Relaxed point defects in MgCd2Te3 (Cc)

Each is one defect in a periodic cell, named by the atoms that it adds and removes. Nearby atoms may have rearranged, and its site needn't be the most stable one. Unless it was free, the lattice is the bulk crystal's, which may come from another functional.

One interstitial Co atom (Cd16CoMg8Te24, charge +3, atomic moments summing to 2 μB), relaxed in r2SCAN+rVV10:
49
Lattice="-6.6237 -6.8828 7.498 6.6237 -6.8828 -7.498 9.2682 -6.8828 7.4988" pbc="T T T"
Mg 5.28 -8.025 -3.763
Cd 9.051 -10.353 -3.552
Te 4.019 -10.296 -2.833
Te 7.89 -7.951 -2.787
Te 4.001 -5.757 -2.831
Mg 3.939 -5.786 -0.079
Mg 7.924 -12.666 0.041
Cd 3.983 -10.307 -0.015
Cd 7.972 -8.153 0.004
Cd 0.045 -8.047 -0.021
Cd 11.869 -10.331 0.197
Te 10.565 -12.689 0.891
Te 2.638 -12.585 0.922
Te 2.695 -8.007 0.942
Te 6.593 -5.635 0.936
Te 6.638 -10.398 0.964
Te 2.771 -3.474 1.046
Cd 10.617 -12.65 3.728
Cd 2.708 -12.613 3.739
Cd -1.329 -10.353 3.699
Mg 2.687 -8.031 3.709
Mg 6.665 -14.877 3.798
Cd 6.684 -10.343 3.795
Cd 6.69 -5.826 3.833
Cd -1.338 -5.741 3.776
Te 5.268 -17.2 4.573
Te 1.357 -10.298 4.579
Te -2.665 -8.066 4.623
Te 9.279 -14.933 4.653
Te 5.351 -12.645 4.692
Te 9.37 -10.307 4.654
Te 5.294 -8.072 4.668
Te 1.305 -5.869 4.771
Cd 1.53 -10.362 7.354
Cd 9.135 -10.322 7.436
Cd -2.734 -7.955 7.404
Mg 9.297 -19.493 7.454
Mg 5.394 -12.622 7.464
Cd 5.397 -8.048 7.491
Te 7.961 -17.238 8.361
Te 3.989 -14.829 8.415
Te 8.002 -12.644 8.447
Te 4.099 -10.363 8.419
Te -0.038 -8.198 8.469
Te 8.043 -7.977 8.458
Co -1.344 -10.384 9.414
Mg 3.983 -14.902 11.205
Cd 3.997 -10.33 11.246
Te 2.714 -12.645 12.178

One interstitial Co atom (Cd16CoMg8Te24, charge +1, atomic moments summing to 1.9 μB), relaxed in r2SCAN+rVV10:
49
Lattice="-6.6237 -6.8828 7.498 6.6237 -6.8828 -7.498 9.2682 -6.8828 7.4988" pbc="T T T"
Mg 5.331 -8.022 -3.797
Te 4.045 -10.287 -2.826
Te 7.926 -8.012 -2.817
Te 4.036 -5.787 -2.791
Mg 7.962 -12.621 -0.032
Cd 11.982 -10.482 -0.005
Cd 3.995 -10.324 0.004
Cd 0.041 -8.031 0.02
Cd 7.943 -8.041 -0.001
Mg 4.006 -5.77 -0.026
Cd 0.059 -3.45 0.001
Te 2.625 -12.634 0.863
Te 6.669 -10.358 0.927
Te 2.722 -3.502 0.932
Te 10.558 -12.672 0.976
Te 2.706 -8.007 0.96
Te 6.646 -5.705 1.022
Mg 6.652 -14.904 3.725
Cd 2.651 -12.628 3.692
Cd -1.32 -10.353 3.724
Cd 6.658 -10.363 3.748
Mg 2.644 -8.043 3.732
Cd 10.651 -17.146 3.833
Cd 10.635 -12.602 3.812
Cd -1.309 -5.749 3.754
Cd 2.601 -3.451 3.754
Cd 6.45 -5.739 3.888
Te 1.348 -10.317 4.649
Te 5.272 -17.112 4.699
Te 9.25 -14.893 4.691
Te 5.309 -12.663 4.664
Te 9.314 -10.275 4.674
Te -2.651 -8.05 4.656
Te 5.245 -8.115 4.714
Te 1.352 -5.788 4.699
Mg 9.286 -19.547 7.412
Mg 5.396 -12.634 7.421
Cd 1.282 -10.264 7.452
Cd -2.632 -8.055 7.484
Cd 5.3 -8.061 7.536
Te 8.014 -17.271 8.389
Te 4.064 -14.906 8.43
Te 7.964 -12.616 8.425
Te 7.981 -8.021 8.417
Te 3.962 -10.468 8.464
Te 0.023 -7.974 8.453
Co 2.69 -12.831 9.232
Mg 4.013 -14.923 11.238
Te 2.62 -12.642 12.057

One interstitial Co atom (Cd16CoMg8Te24, charge -1), relaxed in r2SCAN+rVV10:
49
Lattice="-6.6237 -6.8828 7.498 6.6237 -6.8828 -7.498 9.2682 -6.8828 7.4988" pbc="T T T"
Mg 5.301 -8.012 -3.918
Te 4.073 -10.303 -2.961
Te 4.063 -5.747 -2.917
Te 7.838 -8.041 -2.785
Mg 7.99 -12.603 -0.11
Cd 4.003 -10.277 -0.141
Mg 4.01 -5.751 -0.145
Cd 7.937 -8.03 0.065
Te 2.613 -12.556 0.701
Te 2.653 -3.526 0.723
Te 10.603 -12.598 0.854
Te 6.633 -10.393 0.895
Te 2.713 -7.983 0.881
Te 6.59 -5.69 0.889
Cd 3.953 -14.909 1.689
Mg 6.801 -14.893 3.573
Cd 2.553 -12.608 3.558
Cd 2.57 -3.472 3.579
Cd 10.651 -12.585 3.703
Cd 6.506 -10.456 3.73
Cd -1.384 -10.157 3.745
Mg 2.684 -8.027 3.669
Cd -1.377 -5.903 3.741
Cd 6.502 -5.608 3.727
Co 3.688 -14.914 4.279
Te 9.362 -14.921 4.616
Te 1.359 -10.285 4.58
Te 9.232 -10.306 4.57
Te 5.298 -8.035 4.596
Te 1.357 -5.782 4.616
Te 5.31 -16.941 4.675
Te 5.296 -12.869 4.703
Te -2.694 -8.029 4.944
Mg 9.264 -19.468 7.372
Cd 9.309 -14.917 7.441
Cd 9.251 -10.353 7.393
Cd 1.361 -10.324 7.404
Cd 5.298 -8.037 7.427
Cd 5.323 -17.144 7.505
Mg 5.326 -12.685 7.477
Te 0.09 -7.986 8.317
Te 7.988 -7.989 8.32
Te 7.99 -17.22 8.399
Te 7.938 -12.642 8.392
Te 4.029 -10.383 8.354
Te 3.972 -14.874 8.509
Cd 4.025 -10.374 11.2
Mg 4.067 -14.905 11.303
Te 2.596 -12.635 12.099

One interstitial Co atom (Cd16CoMg8Te24, charge -3), loosely relaxed in r2SCAN+rVV10:
49
Lattice="-6.6237 -6.8828 7.498 6.6237 -6.8828 -7.498 9.2682 -6.8828 7.4988" pbc="T T T"
Mg 5.382 -8.08 -3.7
Te 8.059 -8.193 -2.921
Te 3.905 -10.236 -2.762
Te 4.155 -5.8 -2.666
Mg 7.9 -12.635 -0.234
Mg 0.097 -12.633 -0.09
Cd 8.079 -8.113 -0.097
Cd 3.85 -10.09 0.111
Mg 4.243 -5.74 0.232
Te 6.617 -10.374 0.834
Te 2.456 -3.695 0.823
Te 2.688 -12.591 0.92
Te 10.498 -12.623 0.909
Te 2.448 -7.771 0.963
Co 2.784 -5.66 2.424
Cd 5.164 -5.715 3.196
Mg 6.691 -14.826 3.677
Cd 6.641 -10.444 3.672
Mg 3.025 -7.842 3.748
Cd 2.541 -12.601 3.76
Cd 10.799 -12.616 3.777
Cd 3.115 -3.52 3.775
Cd -1.245 -10.319 3.852
Cd -1.47 -5.766 3.885
Te 1.247 -5.777 4.498
Te 9.298 -14.855 4.605
Te 9.306 -10.349 4.575
Te 1.486 -10.112 4.578
Te 5.249 -12.682 4.685
Te -2.781 -8.126 4.749
Te 5.573 -8.146 4.832
Te 5.75 -17.078 4.875
Cd 9.12 -14.925 7.442
Cd 9.115 -10.303 7.404
Cd 1.448 -10.229 7.395
Mg 5.269 -12.629 7.472
Cd 5.37 -17.233 7.634
Cd -2.794 -8.218 7.628
Cd 5.363 -8.022 7.619
Te 0.329 -12.613 8.319
Te -0.017 -7.989 8.383
Te 8.038 -17.309 8.525
Te 4.052 -14.907 8.518
Te 7.832 -12.607 8.472
Te 4.047 -10.346 8.503
Te 8.024 -7.943 8.534
Mg 3.886 -14.834 11.312
Cd 3.857 -10.456 11.358
Te 2.443 -12.687 12.188

One interstitial Co atom (Cd16CoMg8Te24, charge -2, atomic moments summing to 1 μB), loosely relaxed in r2SCAN+rVV10:
49
Lattice="-6.6237 -6.8828 7.498 6.6237 -6.8828 -7.498 9.2682 -6.8828 7.4988" pbc="T T T"
Mg 5.384 -8.059 -3.723
Te 8.029 -8.139 -2.878
Te 3.958 -10.253 -2.784
Te 4.122 -5.801 -2.705
Mg 7.958 -12.62 -0.1
Cd 8.06 -8.083 -0.049
Cd 3.922 -10.187 0.071
Mg 4.188 -5.764 0.154
Te 2.552 -3.595 0.77
Te 2.666 -12.589 0.937
Te 10.566 -12.625 0.931
Te 6.643 -10.36 0.896
Te 2.498 -7.864 0.934
Co 2.605 -5.644 2.386
Cd 5.051 -5.72 3.154
Mg 6.693 -14.864 3.716
Cd 6.657 -10.403 3.737
Mg 2.953 -7.895 3.732
Cd 2.597 -12.6 3.778
Cd 10.754 -12.618 3.786
Cd -1.245 -10.338 3.828
Cd -1.429 -5.753 3.819
Cd 2.972 -3.477 3.761
Te 9.31 -14.892 4.624
Te 9.336 -10.321 4.614
Te 1.467 -10.155 4.6
Te 1.257 -5.806 4.622
Te 5.291 -12.679 4.698
Te -2.714 -8.093 4.724
Te 5.626 -17.114 4.818
Te 5.514 -8.107 4.81
Mg 9.351 -19.515 7.378
Cd 9.144 -14.945 7.443
Cd 1.438 -10.257 7.42
Cd 9.155 -10.313 7.431
Mg 5.26 -12.629 7.48
Cd 5.367 -17.209 7.591
Cd -2.687 -8.099 7.586
Cd 5.373 -8.046 7.596
Te 0.251 -12.606 8.337
Te 7.858 -12.618 8.446
Te 0.033 -7.992 8.423
Te 8.032 -17.309 8.5
Te 4.051 -14.903 8.528
Te 4.047 -10.351 8.507
Te 8.043 -7.958 8.511
Mg 3.922 -14.807 11.324
Cd 3.893 -10.481 11.362
Te 2.429 -12.681 12.165

One interstitial Co atom (Cd16CoMg8Te24, atomic moments summing to 1.3 μB), loosely relaxed in r2SCAN+rVV10:
49
Lattice="-6.6237 -6.8828 7.498 6.6237 -6.8828 -7.498 9.2682 -6.8828 7.4988" pbc="T T T"
Mg 5.354 -8.011 -3.819
Te 7.993 -8.026 -2.939
Te 3.957 -5.789 -2.897
Te 4.065 -10.276 -2.849
Mg 7.963 -12.614 -0.123
Cd 7.957 -8.088 -0.119
Mg 3.929 -5.78 -0.129
Mg 0.018 -12.592 -0.016
Cd 3.965 -10.311 -0.022
Cd -0.008 -8.051 0.015
Te 6.557 -5.792 0.701
Te 10.565 -12.615 0.842
Te 2.695 -3.486 0.824
Te 2.618 -12.593 0.911
Te 6.651 -10.378 0.863
Te 2.652 -8.006 0.926
Cd 6.501 -5.8 3.515
Mg 6.571 -14.803 3.597
Cd 2.655 -3.464 3.629
Cd 10.567 -12.629 3.657
Cd 6.616 -10.323 3.692
Mg 2.566 -8.18 3.713
Cd -1.275 -5.734 3.716
Cd 2.565 -12.436 3.756
Cd -1.201 -10.332 3.822
Co 7.992 -17.355 4.241
Te 5.285 -12.612 4.647
Te 9.29 -10.293 4.615
Te -2.684 -8.017 4.598
Te 5.236 -8.034 4.595
Te 1.404 -5.787 4.61
Te 5.368 -17.113 4.668
Te 9.209 -14.992 4.654
Te 1.327 -10.275 4.968
Mg 5.334 -12.631 7.41
Cd 9.276 -10.311 7.448
Cd -2.692 -8.001 7.425
Cd 5.349 -7.989 7.412
Cd 5.312 -17.178 7.522
Te 4.064 -10.337 8.265
Te -0.032 -7.921 8.336
Te 3.974 -14.849 8.382
Te 7.936 -12.606 8.377
Te 7.992 -7.986 8.393
Te 7.964 -17.248 8.457
Cd 1.316 -10.329 9.023
Mg 3.986 -14.927 11.142
Cd 4.136 -10.337 11.067
Te 2.657 -12.633 12.173

One interstitial Co atom (Cd16CoMg8Te24, charge +2, atomic moments summing to 2.7 μB), relaxed in r2SCAN+rVV10:
49
Lattice="-6.6237 -6.8828 7.498 6.6237 -6.8828 -7.498 9.2682 -6.8828 7.4988" pbc="T T T"
Mg 5.289 -8.036 -3.764
Cd 9.09 -10.354 -3.572
Te 4.012 -10.293 -2.825
Te 7.895 -7.965 -2.791
Te 4.002 -5.772 -2.829
Mg 3.952 -5.8 -0.082
Mg 7.937 -12.639 0.025
Cd 3.984 -10.313 -0.014
Cd 7.975 -8.148 0.002
Cd 0.043 -8.047 -0.027
Cd 11.882 -10.326 0.153
Te 10.565 -12.675 0.891
Te 2.631 -12.593 0.931
Te 2.687 -8.008 0.949
Te 6.583 -5.631 0.947
Te 6.633 -10.392 0.971
Te 2.754 -3.491 1.025
Cd 2.704 -12.61 3.746
Cd 10.619 -12.638 3.724
Cd -1.33 -10.363 3.69
Mg 2.69 -8.034 3.71
Mg 6.679 -14.868 3.789
Cd 6.684 -10.346 3.8
Cd 6.697 -5.835 3.837
Cd -1.335 -5.734 3.775
Te 5.291 -17.193 4.585
Te 1.347 -10.293 4.587
Te -2.664 -8.068 4.619
Te 9.28 -14.928 4.652
Te 5.345 -12.652 4.7
Te 9.363 -10.3 4.667
Te 5.286 -8.073 4.679
Te 1.312 -5.861 4.763
Cd 1.516 -10.349 7.357
Cd -2.744 -7.966 7.399
Mg 9.299 -19.504 7.459
Mg 5.392 -12.617 7.465
Cd 9.157 -10.323 7.451
Cd 5.378 -8.054 7.498
Te 7.96 -17.246 8.359
Te 3.989 -14.832 8.417
Te 7.992 -12.644 8.448
Te 4.079 -10.373 8.427
Te -0.045 -8.168 8.467
Te 8.026 -7.983 8.462
Co -1.35 -10.353 9.411
Mg 3.992 -14.909 11.203
Cd 3.999 -10.335 11.248
Te 2.717 -12.657 12.188
